Relaxed structures: Mg2TiO4

In Mg2TiO4, one Mg atom in 8 (6-fold site) was replaced by V, As or Pt. All runs used one cell of 28 atoms, in which the atoms and the lattice relaxed.

Mg2TiO4 (P4122), relaxed in N12 (VASP):
{"group": "P4_122", "cell": {"a": 5.929, "c": 8.32}, "sites": [["Mg", "4a", 0, 0.2482, 0], ["Mg", "4c", 0.2519, 0.2519, 0.375], ["O", "8d", 0.0259, 0.2618, 0.7525], ["O", "8d", 0.26, 0.4834, 0.9841], ["Ti", "4b", 0.2362, 0.5, 0.75]]}

Mg2TiO4 (P4122), relaxed in r2SCAN+D3(BJ) (our DFT code):
{"group": "P4_122", "cell": {"a": 5.956, "c": 8.362}, "sites": [["Mg", "4a", 0, 0.2481, 0], ["Mg", "4c", 0.252, 0.252, 0.375], ["O", "8d", 0.026, 0.2623, 0.7524], ["O", "8d", 0.2604, 0.483, 0.9838], ["Ti", "4b", 0.2363, 0.5, 0.75]]}

V substituting for Mg (6-fold site) in Mg2TiO4 (P4122), 1 in 8, spin-polarized, relaxed in HSE06 (our DFT code):
28
Lattice="5.9698 0 0.0149 0 5.9856 0 0.0211 0 8.3894" pbc="T T T"
O 4.39 0.161 0.036
Ti 2.985 1.429 0.007
V 0 1.558 0
O 4.386 2.922 0.139
Mg 1.518 4.499 1.07
O 3.101 1.56 1.958
O 5.821 1.558 2.122
Ti 4.571 2.988 2.098
O 5.817 4.397 2.126
Mg 4.495 5.975 2.111
O 3.099 4.416 2.252
Mg 1.527 1.503 3.164
O 4.418 3.089 4.056
Mg 0.011 4.487 4.195
Ti 2.995 4.553 4.202
O 1.587 5.81 4.212
O 4.404 5.81 4.193
O 1.573 3.089 4.348
Mg 4.464 1.503 5.241
O 2.892 4.416 6.152
O 0.17 1.558 6.283
Ti 1.42 2.988 6.306
O 0.174 4.397 6.278
Mg 1.496 5.975 6.293
O 2.89 1.56 6.446
Mg 4.473 4.499 7.334
O 1.605 2.922 8.265
O 1.601 0.161 8.369

V substituting for Mg (6-fold site) in Mg2TiO4 (P4122), 1 in 8, spin-polarized, relaxed in PBEsol (our DFT code):
28
Lattice="5.9376 0 0.038 0 5.9967 0 0.0535 0 8.3875" pbc="T T T"
Ti 2.969 1.463 0.019
V 0 1.588 0
O 4.421 0.185 0.05
O 4.401 2.927 0.107
Mg 1.512 4.537 1.083
O 3.11 1.559 1.969
O 5.845 1.534 2.076
Ti 4.562 2.992 2.098
Mg 4.488 5.983 2.126
O 3.096 4.424 2.249
O 5.802 4.41 2.157
Mg 1.538 1.496 3.168
O 4.417 3.077 4.072
Mg 0.027 4.479 4.194
Ti 2.996 4.538 4.213
O 1.588 5.817 4.221
O 4.403 5.817 4.205
O 1.574 3.077 4.353
Mg 4.453 1.496 5.258
O 2.895 4.424 6.177
O 0.146 1.534 6.349
Ti 1.43 2.992 6.328
O 0.189 4.41 6.269
Mg 1.503 5.983 6.3
O 2.881 1.559 6.456
Mg 4.48 4.537 7.342
O 1.591 2.927 8.319
O 1.57 0.185 8.375

V substituting for Mg (6-fold site) in Mg2TiO4 (P4122), 1 in 8, spin-polarized, relaxed in r2SCAN (our DFT code):
28
Lattice="5.9608 0 0.0259 0 5.9951 0 0.0364 0 8.3989" pbc="T T T"
O 4.413 0.164 0.047
Ti 2.98 1.442 0.013
V 0 1.572 0
O 4.4 2.927 0.119
Mg 1.518 4.519 1.079
O 3.109 1.556 1.97
O 5.844 1.54 2.102
Ti 4.575 2.992 2.103
O 5.822 4.411 2.147
Mg 4.499 5.983 2.121
O 3.102 4.429 2.25
Mg 1.534 1.501 3.17
O 4.427 3.087 4.074
Mg 0.018 4.491 4.199
Ti 2.999 4.555 4.212
O 1.584 5.823 4.225
O 4.413 5.823 4.199
O 1.57 3.087 4.35
Mg 4.463 1.501 5.255
O 2.895 4.429 6.175
O 0.153 1.54 6.323
Ti 1.422 2.992 6.322
O 0.175 4.411 6.278
Mg 1.498 5.983 6.303
O 2.888 1.556 6.455
Mg 4.479 4.519 7.346
O 1.598 2.927 8.306
O 1.585 0.164 8.378

V substituting for Mg (6-fold site) in Mg2TiO4 (P4122), 1 in 8, spin-polarized, relaxed in N12 (VASP):
28
Lattice="5.8954 0 0.0328 0 5.9455 0 0.0462 0 8.3268" pbc="T T T"
Ti 2.948 1.443 0.016
V 0 1.561 0
O 4.388 0.166 0.052
O 4.376 2.901 0.106
Mg 1.499 4.49 1.073
O 3.085 1.537 1.962
O 5.807 1.513 2.063
Ti 4.534 2.967 2.093
O 5.767 4.381 2.143
Mg 4.456 5.932 2.105
O 3.069 4.396 2.225
Mg 1.525 1.485 3.145
O 4.391 3.056 4.053
Mg 0.023 4.458 4.163
Ti 2.971 4.513 4.18
O 1.568 5.78 4.197
O 4.374 5.78 4.162
O 1.55 3.056 4.306
Mg 4.416 1.485 5.215
O 2.873 4.396 6.135
O 0.174 4.381 6.217
O 0.134 1.513 6.297
Ti 1.408 2.967 6.266
Mg 1.486 5.932 6.255
O 2.857 1.537 6.397
Mg 4.443 4.49 7.287
O 1.554 0.166 8.308
O 1.566 2.901 8.253

V substituting for Mg (6-fold site) in Mg2TiO4 (P4122), 1 in 8, spin-polarized, relaxed in r2SCAN+D3(BJ) (our DFT code):
28
Lattice="5.9383 0 0.0261 0 5.9726 0 0.0367 0 8.3646" pbc="T T T"
O 4.399 0.16 0.048
Ti 2.969 1.435 0.013
V 0 1.564 0
O 4.384 2.916 0.115
Mg 1.513 4.503 1.075
O 3.099 1.548 1.966
O 5.826 1.531 2.094
Ti 4.559 2.982 2.094
O 5.804 4.398 2.14
Mg 4.484 5.961 2.114
O 3.091 4.414 2.238
Mg 1.529 1.495 3.158
O 4.412 3.077 4.062
Mg 0.018 4.476 4.182
Ti 2.988 4.537 4.195
O 1.576 5.804 4.209
O 4.399 5.804 4.182
O 1.563 3.077 4.329
Mg 4.446 1.495 5.233
O 2.884 4.414 6.153
O 0.149 1.531 6.297
Ti 1.416 2.982 6.297
O 0.171 4.398 6.251
Mg 1.491 5.961 6.276
O 2.877 1.548 6.425
Mg 4.462 4.503 7.316
O 1.576 0.16 8.342
O 1.591 2.916 8.276

As substituting for Mg (6-fold site) in Mg2TiO4 (P4122), 1 in 8, spin-polarized, relaxed in HSE06 (our DFT code):
28
Lattice="6.0024 0 -0.0373 0 6.0145 0 -0.0518 0 8.526" pbc="T T T"
O 4.593 0.103 0.014
As 0 1.28 0
Ti 3.001 1.596 -0.019
O 4.346 3.081 0.245
Mg 1.471 4.474 1.101
O 3.079 1.553 1.959
O 5.8 1.55 2.124
Ti 4.534 3.034 2.11
O 5.818 4.413 2.165
Mg 4.454 6.007 2.164
O 3.061 4.456 2.29
Mg 1.514 1.51 3.213
O 4.388 3.112 4.097
Ti 2.975 4.568 4.244
O 4.384 5.84 4.225
Mg -0.026 4.509 4.263
O 1.567 5.84 4.264
O 1.562 3.112 4.391
Mg 4.437 1.51 5.276
O 2.889 4.456 6.199
O 0.132 4.413 6.323
Mg 1.497 6.007 6.325
O 0.15 1.55 6.365
Ti 1.417 3.034 6.379
O 2.872 1.553 6.53
Mg 4.48 4.474 7.388
O 1.605 3.081 8.244
O 1.357 0.103 8.475

As substituting for Mg (6-fold site) in Mg2TiO4 (P4122), 1 in 8, spin-polarized, relaxed in PBEsol (our DFT code):
28
Lattice="6.0413 0 -0.0294 0 5.9896 0 -0.0413 0 8.4804" pbc="T T T"
O 4.545 0.154 0.001
As 0 1.362 0
Ti 3.021 1.62 -0.015
O 4.376 2.98 0.172
Mg 1.474 4.483 1.102
O 3.103 1.547 1.954
O 5.85 1.531 2.095
Ti 4.532 3.014 2.148
O 5.846 4.394 2.135
Mg 4.487 5.977 2.131
O 3.083 4.436 2.251
Mg 1.512 1.486 3.175
O 4.428 3.087 4.108
Mg -0.021 4.496 4.24
Ti 3 4.549 4.225
O 4.425 5.818 4.198
O 1.572 3.087 4.343
O 1.575 5.818 4.253
Mg 4.488 1.486 5.276
O 2.917 4.436 6.2
Ti 1.468 3.014 6.303
O 0.154 4.394 6.316
Mg 1.513 5.977 6.32
O 0.15 1.531 6.356
O 2.897 1.547 6.497
Mg 4.526 4.483 7.349
O 1.624 2.98 8.279
O 1.455 0.154 8.45

As substituting for Mg (6-fold site) in Mg2TiO4 (P4122), 1 in 8, spin-polarized, relaxed in r2SCAN (our DFT code):
28
Lattice="6.0175 0 -0.0351 0 6.0142 0 -0.0488 0 8.5272" pbc="T T T"
O 4.587 0.105 0.018
As 0 1.283 0
Ti 3.009 1.618 -0.018
O 4.354 3.059 0.227
Mg 1.474 4.479 1.104
O 3.09 1.547 1.96
O 5.825 1.536 2.125
Ti 4.544 3.031 2.125
O 5.837 4.42 2.165
Mg 4.467 6.004 2.157
O 3.068 4.463 2.283
Mg 1.517 1.507 3.207
O 4.407 3.112 4.112
Ti 2.984 4.576 4.246
O 4.403 5.847 4.221
Mg -0.024 4.514 4.264
O 1.566 5.847 4.271
O 1.562 3.112 4.38
Mg 4.452 1.507 5.285
O 2.9 4.463 6.209
O 0.132 4.42 6.327
Mg 1.501 6.004 6.336
O 0.144 1.536 6.368
Ti 1.425 3.031 6.367
O 2.879 1.547 6.532
Mg 4.494 4.479 7.388
O 1.614 3.059 8.265
O 1.382 0.105 8.474

As substituting for Mg (6-fold site) in Mg2TiO4 (P4122), 1 in 8, spin-polarized, relaxed in N12 (VASP):
28
Lattice="5.9898 0 -0.0289 0 5.947 0 -0.0405 0 8.4222" pbc="T T T"
O 4.52 0.129 0.011
As 0 1.324 0
Ti 2.995 1.602 -0.014
O 4.346 2.967 0.178
Mg 1.471 4.446 1.092
O 3.076 1.53 1.946
O 5.809 1.508 2.084
Ti 4.513 2.995 2.127
O 5.812 4.372 2.128
Mg 4.452 5.936 2.117
O 3.059 4.418 2.234
Mg 1.504 1.482 3.16
O 4.4 3.07 4.082
Mg -0.02 4.475 4.211
Ti 2.975 4.527 4.197
O 1.557 5.787 4.228
O 4.393 5.787 4.165
O 1.549 3.07 4.312
Mg 4.446 1.482 5.233
O 2.89 4.418 6.16
O 0.14 1.508 6.31
Ti 1.436 2.995 6.266
O 0.137 4.372 6.266
Mg 1.497 5.936 6.276
O 2.873 1.53 6.447
Mg 4.478 4.446 7.301
O 1.603 2.967 8.215
O 1.43 0.129 8.382

As substituting for Mg (6-fold site) in Mg2TiO4 (P4122), 1 in 8, spin-polarized, relaxed in r2SCAN+D3(BJ) (our DFT code):
28
Lattice="5.9935 0 -0.0358 0 5.9893 0 -0.0498 0 8.4963" pbc="T T T"
O 4.562 0.101 0.019
As 0 1.282 0
Ti 2.997 1.602 -0.018
O 4.34 3.043 0.223
Mg 1.468 4.461 1.099
O 3.077 1.54 1.956
O 5.806 1.528 2.113
Ti 4.524 3.019 2.117
Mg 4.451 5.979 2.147
O 5.816 4.405 2.156
O 3.055 4.447 2.271
Mg 1.51 1.501 3.195
O 4.392 3.099 4.1
Mg -0.025 4.498 4.248
Ti 2.972 4.559 4.23
O 4.388 5.827 4.203
O 1.556 5.827 4.257
O 1.552 3.099 4.361
Mg 4.434 1.501 5.266
O 2.888 4.447 6.19
O 0.138 1.528 6.347
Ti 1.419 3.019 6.343
O 0.127 4.405 6.305
Mg 1.493 5.979 6.314
O 2.867 1.54 6.504
Mg 4.476 4.461 7.361
O 1.603 3.043 8.237
O 1.382 0.101 8.441

Pt substituting for Mg (6-fold site) in Mg2TiO4 (P4122), 1 in 8, relaxed in HSE06 (our DFT code):
28
Lattice="5.9371 0 -0.0226 0 5.9841 0 -0.0323 0 8.6142" pbc="T T T"
Pt 0 1.522 0
Ti 2.969 1.479 -0.011
O 4.395 0.148 0.056
O 4.401 2.895 0.14
Mg 1.472 4.477 1.112
O 3.007 1.572 1.938
Ti 4.537 2.941 2.249
O 5.766 4.373 2.175
Mg 4.434 5.959 2.169
O 3.045 4.428 2.303
O 5.621 1.557 2.616
Mg 1.49 1.517 3.32
O 4.321 3.147 4.159
Mg -0.016 4.527 4.307
Ti 2.952 4.584 4.296
O 1.564 5.812 4.312
O 4.341 5.812 4.279
O 1.584 3.147 4.432
Mg 4.415 1.517 5.272
O 0.283 1.557 5.976
Ti 1.368 2.941 6.343
O 2.86 4.428 6.289
O 0.139 4.373 6.417
Mg 1.471 5.959 6.423
O 2.898 1.572 6.654
Mg 4.432 4.477 7.479
O 1.51 0.148 8.536
O 1.503 2.895 8.452

Pt substituting for Mg (6-fold site) in Mg2TiO4 (P4122), 1 in 8, relaxed in PBEsol (our DFT code):
28
Lattice="5.937 0 -0.0011 0 6.0047 0 -0.0012 0 8.59" pbc="T T T"
Ti 2.969 1.5 -0.001
Pt 0 1.571 0
O 4.417 0.17 0.066
O 4.4 2.935 0.142
Mg 1.483 4.515 1.122
O 3.02 1.573 1.947
Ti 4.562 2.938 2.242
O 5.779 4.386 2.189
Mg 4.444 5.972 2.177
O 3.063 4.435 2.295
O 5.638 1.536 2.644
Mg 1.508 1.516 3.328
O 4.337 3.15 4.16
Mg -0.001 4.525 4.295
Ti 2.968 4.586 4.294
O 1.575 5.819 4.301
O 4.361 5.819 4.288
O 1.599 3.15 4.429
Mg 4.428 1.516 5.261
O 0.298 1.536 5.945
Ti 1.374 2.938 6.347
O 2.872 4.435 6.294
O 0.157 4.386 6.4
Mg 1.492 5.972 6.412
O 2.916 1.573 6.642
Mg 4.453 4.515 7.467
O 1.536 2.935 8.447
O 1.519 0.17 8.523

Pt substituting for Mg (6-fold site) in Mg2TiO4 (P4122), 1 in 8, relaxed in r2SCAN (our DFT code):
28
Lattice="5.9461 0 -0.0149 0 5.997 0 -0.0212 0 8.6153" pbc="T T T"
Pt 0 1.546 0
Ti 2.973 1.488 -0.007
O 4.411 0.15 0.064
O 4.405 2.921 0.138
Mg 1.48 4.498 1.119
O 3.018 1.567 1.95
O 5.786 4.386 2.187
Mg 4.446 5.967 2.175
Ti 4.558 2.941 2.251
O 3.057 4.439 2.299
O 5.642 1.541 2.63
Mg 1.502 1.516 3.326
O 4.339 3.149 4.169
Mg -0.011 4.533 4.308
Ti 2.962 4.591 4.3
O 1.566 5.823 4.317
O 4.359 5.823 4.283
O 1.586 3.149 4.431
Mg 4.423 1.516 5.275
O 0.283 1.541 5.971
Ti 1.367 2.941 6.349
O 2.868 4.439 6.301
O 0.139 4.386 6.414
Mg 1.479 5.967 6.425
O 2.907 1.567 6.65
Mg 4.445 4.498 7.482
O 1.514 0.15 8.536
O 1.52 2.921 8.462

Pt substituting for Mg (6-fold site) in Mg2TiO4 (P4122), 1 in 8, relaxed in N12 (VASP):
28
Lattice="5.9002 0 -0.0051 0 5.9516 0 -0.007 0 8.5345" pbc="T T T"
Pt 0 1.54 0
Ti 2.95 1.48 -0.003
O 4.381 0.147 0.067
O 4.371 2.907 0.133
Mg 1.476 4.469 1.113
O 3 1.551 1.945
Ti 4.533 2.916 2.231
O 5.749 4.357 2.173
Mg 4.417 5.921 2.156
O 3.04 4.411 2.275
O 5.612 1.521 2.612
Mg 1.495 1.502 3.305
O 4.315 3.122 4.139
O 4.338 5.777 4.249
Mg -0.004 4.496 4.267
Ti 2.947 4.558 4.265
O 1.556 5.777 4.281
O 1.578 3.122 4.39
Mg 4.398 1.502 5.224
O 0.281 1.521 5.918
Ti 1.36 2.916 6.298
O 2.853 4.411 6.254
O 0.145 4.357 6.356
Mg 1.476 5.921 6.373
O 2.894 1.551 6.585
Mg 4.418 4.469 7.416
O 1.522 2.907 8.396
O 1.512 0.147 8.463

Pt substituting for Mg (6-fold site) in Mg2TiO4 (P4122), 1 in 8, relaxed in r2SCAN+D3(BJ) (our DFT code):
28
Lattice="5.9248 0 -0.013 0 5.9767 0 -0.0185 0 8.5737" pbc="T T T"
Pt 0 1.543 0
Ti 2.962 1.481 -0.007
O 4.397 0.146 0.066
O 4.387 2.916 0.137
Mg 1.477 4.485 1.113
O 3.008 1.559 1.945
Ti 4.546 2.931 2.237
O 5.77 4.374 2.177
Mg 4.432 5.947 2.167
O 3.049 4.423 2.284
O 5.626 1.532 2.619
Mg 1.5 1.511 3.311
O 4.327 3.139 4.153
Mg -0.009 4.519 4.287
Ti 2.953 4.575 4.28
O 1.56 5.804 4.297
O 4.346 5.804 4.264
O 1.579 3.139 4.407
Mg 4.406 1.511 5.25
O 0.28 1.532 5.941
Ti 1.361 2.931 6.323
O 2.857 4.423 6.277
O 0.136 4.374 6.383
Mg 1.474 5.947 6.394
O 2.898 1.559 6.615
Mg 4.429 4.485 7.448
O 1.519 2.916 8.424
O 1.509 0.146 8.495
